Relaxed surfaces of Sc5AsSe4 (Immm)

Miller indices refer to the conventional cell with roughly a = 3.9 Å, b = 5.5 Å, c = 19.4 Å. A slab's termination, or an adsorbate's site, needn't be the most stable one. Unless it was free, the lattice is the bulk crystal's, which may come from another functional.

A (105) slab (4 As, 20 Sc and 16 Se atoms), relaxed in r2SCAN:
40
Lattice="5.4545 0 0 -2.7272 13.674 0 0 0 23.2274" pbc="T T F"
Se 2.727 8.226 7.221
Se 0 10.938 7.21
As 0 5.49 7.307
Se 0 0.005 7.368
Se 2.727 2.704 7.357
Sc 0 2.838 7.72
Sc 2.727 5.524 7.691
Sc 0 8.172 7.709
Sc 2.727 10.908 7.743
Sc 0 13.606 7.753
Sc 2.727 8.259 9.972
Sc 0 10.925 9.978
Sc 0 5.455 10.053
Sc 0 0.047 10.228
Sc 2.727 2.748 10.153
As 0 2.753 10.298
Se 0 13.659 10.342
Se 2.727 5.52 10.356
Se 0 8.214 10.364
Se 2.727 10.955 10.366
As 0 0.01 12.93
Se 2.727 2.778 12.885
Se 0 5.483 12.861
Se 2.727 8.223 12.864
Se 0 10.917 12.871
Sc 0 2.717 12.999
Sc 2.727 0.016 13.075
Sc 2.727 5.512 13.249
Sc 2.727 10.982 13.174
Sc 0 8.179 13.256
Sc 2.727 2.832 15.475
Sc 0 5.53 15.484
Sc 2.727 8.266 15.518
Sc 0 10.914 15.536
Sc 2.727 13.6 15.507
Se 2.727 0.06 15.87
Se 0 2.758 15.859
As 2.727 10.947 15.921
Se 2.727 5.5 16.017
Se 0 8.212 16.006

A (010) slab (4 As, 20 Sc and 16 Se atoms), relaxed in r2SCAN:
40
Lattice="3.8653 0 0 0 19.3493 0 0 0 23.0817" pbc="T T F"
Se 1.933 1.945 7.219
Se 1.933 5.8 7.179
Se 1.933 13.549 7.179
Se 1.933 17.404 7.219
As 1.933 9.675 7.323
Sc 0 7.813 7.63
Sc 0 11.536 7.63
Sc 0 0 7.676
Sc 0 3.898 7.668
Sc 0 15.452 7.668
Sc 1.933 5.759 9.936
Sc 1.933 13.59 9.936
Sc 1.933 1.87 10.012
Sc 1.933 17.48 10.012
Sc 1.933 9.675 10.106
As 0 0 10.262
Se 0 3.856 10.3
Se 0 7.704 10.26
Se 0 11.646 10.26
Se 0 15.494 10.3
Se 1.933 1.971 12.822
Se 1.933 5.819 12.781
As 1.933 9.675 12.82
Se 1.933 13.53 12.781
Se 1.933 17.378 12.822
Sc 0 0 12.976
Sc 0 3.916 13.146
Sc 0 7.805 13.07
Sc 0 11.544 13.07
Sc 0 15.434 13.146
Sc 1.933 5.777 15.414
Sc 1.933 9.675 15.406
Sc 1.933 13.572 15.414
Sc 1.933 1.861 15.452
Sc 1.933 17.488 15.452
As 0 0 15.758
Se 0 3.874 15.902
Se 0 7.73 15.862
Se 0 11.62 15.862
Se 0 15.475 15.902
